Relaxed structures from a DFT study of these cases:
- 3-hexyne adsorbed on amorphous MoO3 with 4.1 OH per nm² (a model of molybdenum's native oxide)
- the reaction O-H* + hexyne → O-(hexyne·H)* (hexyne = 3-hexyne) on amorphous MoO3 with 4.1 OH per nm² (a model of molybdenum's native oxide)
- the reaction hexyne → C6H10* (in which its C bonds to the surface's O; hexyne = 3-hexyne) on amorphous MoO3 with 4.1 OH per nm² (a model of molybdenum's native oxide)
- the reaction hexyne → C6H9* + H* (by C-H scission; hexyne = 3-hexyne) on amorphous MoO3 with 4.1 OH per nm² (a model of molybdenum's native oxide)

They can include metastable forms and reference structures, such as a clean host or a free molecule. Learned potentials proposed many of the starting structures, and made any amorphous part.

A slab (C6H16Mo24O75), relaxed in r2SCAN+rVV10 with the first 43 atoms held:
121
Lattice="13 0 0 -6.5 11.2583 0 0 0 35" pbc="T T F"
O -2.15 4.494 6
O -0.95 9.185 7.229
O 8.567 1.091 7.396
Mo -2.117 4.834 7.626
O -1.539 6.527 7.747
O 6.435 5.624 7.984
O 9.152 5.327 8.115
O -0.499 4.086 8.322
O 10.257 3.019 8.43
O 5.812 8.746 8.506
O 2.169 2.164 8.592
O 3.189 4.625 8.637
Mo -1.074 8.255 8.609
O 0.763 7.199 8.722
Mo 8.962 1.84 8.828
O 2.924 8.847 8.979
O 7.749 3.328 9.081
Mo 7.602 5.463 9.164
O -2.623 8.65 9.317
O 4.824 2.537 9.488
Mo 2.947 3.269 9.6
O 0.022 9.267 9.84
O 9.829 0.616 9.915
O -0.38 1.605 9.937
O 7.693 7.056 9.885
Mo 1.635 8.255 9.87
Mo -0.29 3.282 9.985
O -5.095 9.765 10.029
O 7.378 1.193 10.089
Mo 6.277 8.704 10.109
O -2.503 11.09 10.23
Mo 6.331 2.698 10.397
O 1.331 3.843 10.587
O 6.424 4.612 10.554
O -1.199 6.78 10.633
O 5.244 7.024 10.683
O 5.21 9.742 10.908
Mo -3.538 9.984 10.949
O 9.081 5.018 10.977
O -1.529 3.874 11.064
O 2.178 7.141 11.236
O 3.85 4.557 11.278
O 2.118 9.838 11.312
O 3.014 2.068 11.437
Mo 9.007 0.254 11.605
O 9.095 2.442 11.684
Mo 4.895 5.771 11.899
O -2.66 8.632 12.018
O 5.987 2.428 12.053
Mo 9.67 4.041 12.277
Mo -1.503 7.226 12.266
O -4.13 10.897 12.331
O 7.255 8.242 12.353
O 10.286 0.182 12.705
O 7.554 0.499 12.853
O -2.163 5.735 12.93
O 0.13 7.7 12.865
Mo 2.748 1.674 13.104
O 0.828 1.944 13.057
O 6.11 5.108 13.066
O 3.901 6.663 13.107
Mo 1.916 6.852 13.162
O 4.512 0.772 13.44
O 11.106 3.068 13.497
O 1.412 5.305 13.5
O 8.599 4.342 13.62
Mo 6.212 1.119 13.931
O 3.242 3.067 13.907
Mo 7.212 8.315 14.092
H 3.65 10.632 14.212
Mo -0.541 2.225 14.258
O 6.512 2.717 14.643
O -1.861 7.856 14.63
O 5.833 9.243 14.611
O 2.185 7.97 14.734
O -4.364 9.059 14.819
O 2.264 0.641 14.945
O 11.965 0.664 14.899
Mo 6.685 4.712 14.89
O 7.214 6.658 14.878
H 3.006 9.352 14.973
O 3.441 10.254 15.098
O 6.303 0.048 15.261
O 0.069 3.186 15.53
H 0.361 7.489 15.581
O 5.29 4.871 15.77
H -1.519 10.627 15.793
H -0.919 4.534 15.894
C 1.379 7.693 15.931
O -1.677 5.155 16.01
H 1.924 5.595 16
H 8.456 6.677 15.978
O -2.35 10.184 16.131
Mo -2.508 8.175 16.189
O 8.023 4.408 16.271
Mo 5.097 10.406 16.374
Mo -4.236 10.963 16.44
O 10.235 2.707 16.45
O -3.693 6.635 16.482
C 1.937 6.472 16.65
O -6.031 10.63 16.728
Mo 9.777 4.455 16.792
C 1.379 8.857 16.796
H 10.497 1.903 16.97
H 2.959 6.668 16.974
H 8.105 1.198 17.115
O 4.771 8.941 17.14
O -1.305 7.78 17.276
O 10.915 0.336 17.4
O -3.952 9.14 17.44
H 1.32 6.265 17.525
O 2.643 0.821 17.62
C 1.402 9.761 17.595
H 6.475 0.949 17.736
H -4.749 8.659 17.689
C 7.531 0.947 18.008
O 9.826 4.596 18.454
C 1.457 10.842 18.562
H 7.694 1.722 18.758
H 2.479 10.906 18.946
H 0.824 10.575 19.415

A slab (C6H16Mo24O75), relaxed in r2SCAN+rVV10 with the first 43 atoms held:
121
Lattice="13 0 0 -6.5 11.2583 0 0 0 35" pbc="T T F"
O -2.151 4.494 6
O -0.95 9.185 7.228
O 8.567 1.091 7.396
Mo -2.117 4.834 7.626
O -1.539 6.527 7.747
O 6.435 5.624 7.984
O 9.152 5.327 8.115
O -0.499 4.087 8.322
O 10.257 3.019 8.429
O 5.813 8.746 8.506
O 2.169 2.164 8.592
O 3.189 4.625 8.637
Mo -1.074 8.255 8.609
O 0.763 7.199 8.722
Mo 8.963 1.84 8.828
O 2.924 8.847 8.979
O 7.749 3.328 9.081
Mo 7.602 5.463 9.164
O -2.623 8.65 9.317
O 4.824 2.537 9.488
Mo 2.947 3.269 9.6
O 0.022 9.267 9.84
O 9.829 0.616 9.915
O -0.38 1.605 9.936
O 7.693 7.056 9.885
Mo 1.635 8.255 9.87
Mo -0.291 3.282 9.985
O -5.095 9.765 10.029
O 7.378 1.193 10.089
Mo 6.277 8.704 10.109
O -2.503 11.09 10.23
Mo 6.331 2.698 10.397
O 1.331 3.843 10.587
O 6.424 4.612 10.554
O -1.199 6.78 10.633
O 5.244 7.024 10.683
O 5.21 9.742 10.908
Mo -3.538 9.984 10.949
O 9.081 5.018 10.977
O -1.529 3.874 11.064
O 2.178 7.141 11.236
O 3.85 4.557 11.278
O 2.118 9.838 11.312
O 3.046 2.05 11.436
Mo 9.017 0.253 11.62
O 9.068 2.45 11.71
Mo 4.912 5.759 11.884
O -2.708 8.599 11.984
O 5.97 2.443 12.055
Mo 9.669 4.038 12.287
Mo -1.509 7.239 12.256
O -4.091 10.903 12.343
O 7.098 8.269 12.367
O 10.315 0.201 12.664
O 7.525 0.502 12.842
O 0.16 7.734 12.778
O -2.157 5.771 12.943
O 0.852 2.057 12.991
Mo 2.737 1.703 13.117
O 6.117 5.114 13.1
O 3.924 6.675 13.071
Mo 1.961 7.086 13.207
O 11.1 3.154 13.51
O 4.561 0.718 13.599
O 8.602 4.402 13.618
O 3.335 3.083 13.865
O 1.508 5.619 13.891
Mo 6.275 1.155 13.982
Mo 7.039 8.381 14.102
Mo -0.527 2.268 14.234
O 2.221 8.245 14.443
O -1.888 8.017 14.464
O 6.557 2.844 14.629
O 5.638 9.282 14.656
O -4.523 9.127 14.761
O 11.941 0.715 14.856
O 2.151 0.758 14.873
Mo 6.717 4.73 14.909
O 7.109 6.72 14.855
H -2.265 10.719 14.925
H 2.825 9.534 15.025
O 6.569 0.218 15.341
O 3.276 10.363 15.371
O 0.096 3.135 15.531
O 5.298 4.918 15.758
O -2.491 10.373 15.813
H 8.455 6.846 15.921
Mo -2.518 8.368 16.027
O -1.528 5.311 16.145
O 7.986 4.643 16.212
Mo 4.846 10.493 16.273
O -3.662 6.821 16.356
H 0.937 7.124 16.356
Mo -4.398 11.091 16.406
O 10.114 2.913 16.478
O -6.13 10.738 16.623
H -0.686 5.187 16.673
H 2.539 6.488 16.655
Mo 9.89 4.598 16.773
H 10.594 1.48 17.07
C 1.594 6.748 17.145
O -1.265 8.097 17.093
O 4.866 9.146 17.27
O 10.894 0.587 17.414
O -3.882 9.331 17.368
O 2.475 0.948 17.594
C 1.013 5.541 17.708
H 2.189 8.751 17.694
H -4.583 8.836 17.804
H -0.768 2.914 18.188
C 0.558 4.529 18.191
C 1.82 7.849 18.183
O 9.911 4.745 18.441
H 0.848 2.543 18.723
H 0.888 8.091 18.693
C 0.061 3.301 18.789
H 2.553 7.537 18.927
C -0.389 3.479 20.241
H -1.192 4.213 20.307
H -0.753 2.531 20.638
H 0.44 3.82 20.861

A slab (C6H16Mo24O75), relaxed in r2SCAN+rVV10 with the first 43 atoms held:
121
Lattice="13 0 0 -6.5 11.2583 0 0 0 35" pbc="T T F"
O -2.151 4.494 6
O -0.95 9.185 7.228
O 8.567 1.091 7.396
Mo -2.117 4.834 7.626
O -1.539 6.527 7.747
O 6.435 5.624 7.984
O 9.152 5.327 8.115
O -0.499 4.087 8.322
O 10.257 3.019 8.429
O 5.813 8.746 8.506
O 2.169 2.164 8.592
O 3.189 4.625 8.637
Mo -1.074 8.255 8.609
O 0.763 7.199 8.722
Mo 8.963 1.84 8.828
O 2.924 8.847 8.979
O 7.749 3.328 9.081
Mo 7.602 5.463 9.164
O -2.623 8.65 9.317
O 4.824 2.537 9.488
Mo 2.947 3.269 9.6
O 0.022 9.267 9.84
O 9.829 0.616 9.915
O -0.38 1.605 9.936
O 7.693 7.056 9.885
Mo 1.635 8.255 9.87
Mo -0.291 3.282 9.985
O -5.095 9.765 10.029
O 7.378 1.193 10.089
Mo 6.277 8.704 10.109
O -2.503 11.09 10.23
Mo 6.331 2.698 10.397
O 1.331 3.843 10.587
O 6.424 4.612 10.554
O -1.199 6.78 10.633
O 5.244 7.024 10.683
O 5.21 9.742 10.908
Mo -3.538 9.984 10.949
O 9.081 5.018 10.977
O -1.529 3.874 11.064
O 2.178 7.141 11.236
O 3.85 4.557 11.278
O 2.118 9.838 11.312
O 3.046 2.053 11.449
Mo 9.022 0.251 11.62
O 9.069 2.452 11.706
Mo 4.91 5.76 11.886
O -2.714 8.589 11.973
O 5.967 2.441 12.053
Mo 9.673 4.039 12.277
Mo -1.507 7.236 12.258
O -4.088 10.9 12.347
O 7.091 8.258 12.371
O 10.323 0.202 12.661
O 7.53 0.501 12.839
O 0.162 7.735 12.774
O -2.138 5.754 12.938
O 0.851 2.045 12.987
Mo 2.751 1.693 13.129
O 6.123 5.121 13.097
O 3.916 6.667 13.075
Mo 1.949 7.05 13.217
O 11.103 3.106 13.488
O 4.558 0.727 13.608
O 8.618 4.401 13.619
O 1.477 5.555 13.827
O 3.322 3.083 13.883
Mo 6.284 1.155 13.983
Mo 7.038 8.373 14.106
Mo -0.512 2.278 14.223
O -1.889 8.03 14.436
O 2.191 8.148 14.509
O 6.597 2.836 14.612
O -4.53 9.135 14.746
O 5.635 9.273 14.66
O 2.129 0.757 14.882
O 11.971 0.75 14.898
Mo 6.746 4.734 14.902
O 7.124 6.712 14.869
H -2.263 10.735 14.922
H 2.819 9.509 15.054
O 6.574 0.216 15.34
O 3.279 10.353 15.33
O 0.082 3.259 15.481
O 5.318 4.867 15.744
H -0.807 4.702 15.841
O -2.489 10.381 15.807
O -1.54 5.332 16.032
H 8.493 6.861 15.95
Mo -2.473 8.375 16.021
O 8.014 4.627 16.218
Mo 4.833 10.468 16.272
O -3.612 6.824 16.354
Mo -4.41 11.061 16.405
O 10.211 2.943 16.529
H 2.75 4.575 16.54
O -6.137 10.676 16.624
Mo 9.904 4.615 16.769
H 1.79 6.015 16.815
O -1.19 8.111 17.046
H 10.663 1.479 17.107
C 2.388 5.25 17.325
O 4.796 9.136 17.278
O 10.896 0.56 17.418
O -3.858 9.306 17.353
O 2.443 0.915 17.601
H 6.717 7.55 17.621
H 0.685 3.992 17.795
H -4.55 8.777 17.771
C 3.521 5.878 17.982
C 1.511 4.477 18.317
H 7.151 5.965 18.276
O 9.931 4.851 18.428
C 6.85 6.978 18.545
C 4.436 6.37 18.597
H 2.092 3.705 18.82
H 1.103 5.148 19.072
H 7.652 7.413 19.15
C 5.535 6.971 19.331
H 5.27 7.996 19.605
H 5.685 6.428 20.27

A slab (C6H16Mo24O75), relaxed in r2SCAN+rVV10 with the first 43 atoms held:
121
Lattice="13 0 0 -6.5 11.2583 0 0 0 35" pbc="T T F"
O -2.151 4.494 6
O -0.95 9.185 7.228
O 8.567 1.091 7.396
Mo -2.117 4.834 7.626
O -1.539 6.527 7.747
O 6.435 5.624 7.984
O 9.152 5.327 8.115
O -0.499 4.087 8.322
O 10.257 3.019 8.429
O 5.813 8.746 8.506
O 2.169 2.164 8.592
O 3.189 4.625 8.637
Mo -1.074 8.255 8.609
O 0.763 7.199 8.722
Mo 8.963 1.84 8.828
O 2.924 8.847 8.979
O 7.749 3.328 9.081
Mo 7.602 5.463 9.164
O -2.623 8.65 9.317
O 4.824 2.537 9.488
Mo 2.947 3.269 9.6
O 0.022 9.267 9.84
O 9.829 0.616 9.915
O -0.38 1.605 9.936
O 7.693 7.056 9.885
Mo 1.635 8.255 9.87
Mo -0.291 3.282 9.985
O -5.095 9.765 10.029
O 7.378 1.193 10.089
Mo 6.277 8.704 10.109
O -2.503 11.09 10.23
Mo 6.331 2.698 10.397
O 1.331 3.843 10.587
O 6.424 4.612 10.554
O -1.199 6.78 10.633
O 5.244 7.024 10.683
O 5.21 9.742 10.908
Mo -3.538 9.984 10.949
O 9.081 5.018 10.977
O -1.529 3.874 11.064
O 2.178 7.141 11.236
O 3.85 4.557 11.278
O 2.118 9.838 11.312
O 3.019 2.043 11.446
Mo 9.038 0.248 11.628
O 9.103 2.449 11.685
Mo 4.895 5.774 11.9
O -2.722 8.571 11.987
O 5.973 2.44 12.053
Mo 9.679 4.038 12.271
Mo -1.508 7.228 12.259
O -4.081 10.878 12.357
O 7.108 8.327 12.459
O 10.335 0.186 12.681
O 7.575 0.539 12.832
O 0.152 7.787 12.755
O -2.111 5.725 12.934
Mo 2.783 1.695 13.132
O 0.83 1.875 13.095
O 6.117 5.188 13.074
O 3.899 6.722 13.086
Mo 1.995 7.258 13.202
O 11.101 3.027 13.508
O 4.543 0.774 13.598
O 8.604 4.38 13.601
O 3.232 3.143 13.852
Mo 6.302 1.164 13.984
O 1.542 5.907 14.099
Mo 7.119 8.382 14.19
O 2.318 8.601 14.241
Mo -0.572 2.144 14.274
O -1.899 7.946 14.486
O 6.594 2.782 14.648
O -4.449 9.147 14.828
Mo 6.76 4.758 14.905
O 7.235 6.729 14.919
O 5.719 9.26 14.883
H -2.147 10.658 14.931
O 11.857 0.63 15.003
O 2.293 0.765 14.96
O 6.577 0.14 15.293
O 0.037 3.128 15.518
H 2.965 9.012 15.473
H -0.923 4.577 15.845
O 5.336 4.908 15.751
O -2.363 10.331 15.826
H 8.537 6.823 16.034
O -1.653 5.19 16.076
Mo -2.438 8.3 16.084
H 2.241 6.796 16.189
O 8.103 4.534 16.265
O 3.494 9.221 16.338
O -3.61 6.858 16.527
Mo 5.239 10.431 16.485
Mo -4.15 11.139 16.491
O 10.23 2.741 16.754
O -5.935 10.868 16.795
Mo 9.845 4.426 16.9
H 1.334 8.054 16.988
C 2.169 7.359 17.127
O -1.128 8.033 17.086
H 10.555 1.379 17.158
C 3.399 8.182 17.266
O 10.811 0.403 17.409
O -3.716 9.37 17.451
O 2.809 1.02 17.62
O 5.44 9.054 17.792
H -4.433 8.888 17.879
H 5.737 5.608 18.048
H 0.851 5.947 18.023
C 4.485 8.137 18.074
C 1.825 6.385 18.244
H 2.545 5.569 18.311
O 9.831 4.774 18.548
H 6.879 6.877 18.498
C 6.015 6.303 18.84
H 1.753 6.883 19.211
C 4.843 7.222 19.194
H 3.978 6.635 19.489
H 6.328 5.727 19.711
H 5.112 7.85 20.05

A slab (C6H16Mo24O75), relaxed in r2SCAN+rVV10 with the first 43 atoms held:
121
Lattice="13 0 0 -6.5 11.2583 0 0 0 35" pbc="T T F"
O -2.15 4.494 6
O -0.95 9.185 7.229
O 8.567 1.091 7.396
Mo -2.117 4.834 7.626
O -1.539 6.527 7.747
O 6.435 5.624 7.984
O 9.152 5.327 8.115
O -0.499 4.086 8.322
O 10.257 3.019 8.43
O 5.812 8.746 8.506
O 2.169 2.164 8.592
O 3.189 4.625 8.637
Mo -1.074 8.255 8.609
O 0.763 7.199 8.722
Mo 8.962 1.84 8.828
O 2.924 8.847 8.979
O 7.749 3.328 9.081
Mo 7.602 5.463 9.164
O -2.623 8.65 9.317
O 4.824 2.537 9.488
Mo 2.947 3.269 9.6
O 0.022 9.267 9.84
O 9.829 0.616 9.915
O -0.38 1.605 9.937
O 7.693 7.056 9.885
Mo 1.635 8.255 9.87
Mo -0.29 3.282 9.985
O -5.095 9.765 10.029
O 7.378 1.193 10.089
Mo 6.277 8.704 10.109
O -2.503 11.09 10.23
Mo 6.331 2.698 10.397
O 1.331 3.843 10.587
O 6.424 4.612 10.554
O -1.199 6.78 10.633
O 5.244 7.024 10.683
O 5.21 9.742 10.908
Mo -3.538 9.984 10.949
O 9.081 5.018 10.977
O -1.529 3.874 11.064
O 2.178 7.141 11.236
O 3.85 4.557 11.278
O 2.118 9.838 11.312
O 3.022 2.044 11.446
Mo 9.038 0.248 11.627
O 9.104 2.449 11.687
Mo 4.895 5.773 11.901
O -2.729 8.568 11.984
O 5.973 2.44 12.053
Mo 9.682 4.038 12.269
Mo -1.508 7.23 12.257
O -4.08 10.88 12.357
O 7.101 8.325 12.463
O 10.332 0.186 12.683
O 0.149 7.802 12.745
O 7.572 0.535 12.829
O -2.106 5.726 12.934
Mo 2.784 1.698 13.133
O 0.832 1.878 13.092
O 6.112 5.187 13.082
O 3.886 6.704 13.092
Mo 1.978 7.219 13.198
O 11.105 3.029 13.509
O 4.543 0.777 13.601
O 8.609 4.382 13.599
O 3.232 3.146 13.853
Mo 6.305 1.162 13.985
O 1.479 5.832 14.01
Mo 7.113 8.381 14.194
Mo -0.566 2.149 14.275
O 2.282 8.518 14.299
O -1.9 7.952 14.479
O 6.607 2.779 14.647
O -4.457 9.152 14.829
Mo 6.771 4.755 14.911
O 7.236 6.728 14.923
O 5.707 9.251 14.889
H -2.152 10.667 14.922
O 11.862 0.635 15.007
O 2.29 0.769 14.959
O 6.579 0.137 15.293
O 0.048 3.134 15.516
H 2.932 9.001 15.487
H -0.913 4.59 15.824
O 5.357 4.888 15.775
O -2.364 10.338 15.818
H 8.545 6.828 16.036
O -1.642 5.202 16.061
H 2.902 5.79 16.113
Mo -2.433 8.308 16.079
O 8.122 4.536 16.261
O 3.462 9.248 16.345
O -3.603 6.865 16.528
Mo 5.244 10.435 16.482
Mo -4.148 11.144 16.491
H 1.416 7.817 16.616
O 10.255 2.75 16.752
O -5.932 10.867 16.796
Mo 9.865 4.433 16.896
H 1.444 5.396 17.022
C 2.39 5.935 17.063
O -1.119 8.043 17.075
H 10.568 1.377 17.163
C 2.129 7.419 17.339
C 3.352 8.268 17.32
O 10.814 0.402 17.416
O -3.708 9.376 17.451
O 2.811 1.026 17.618
H 3.006 5.484 17.841
O 5.435 9.07 17.815
H -4.422 8.893 17.88
C 4.439 8.219 18.125
H 5.539 5.646 18.159
H 1.646 7.534 18.315
O 9.855 4.784 18.543
H 6.734 6.819 18.718
C 5.809 6.304 18.985
C 4.689 7.307 19.273
H 3.763 6.787 19.522
H 6.014 5.693 19.863
H 4.954 7.921 20.14
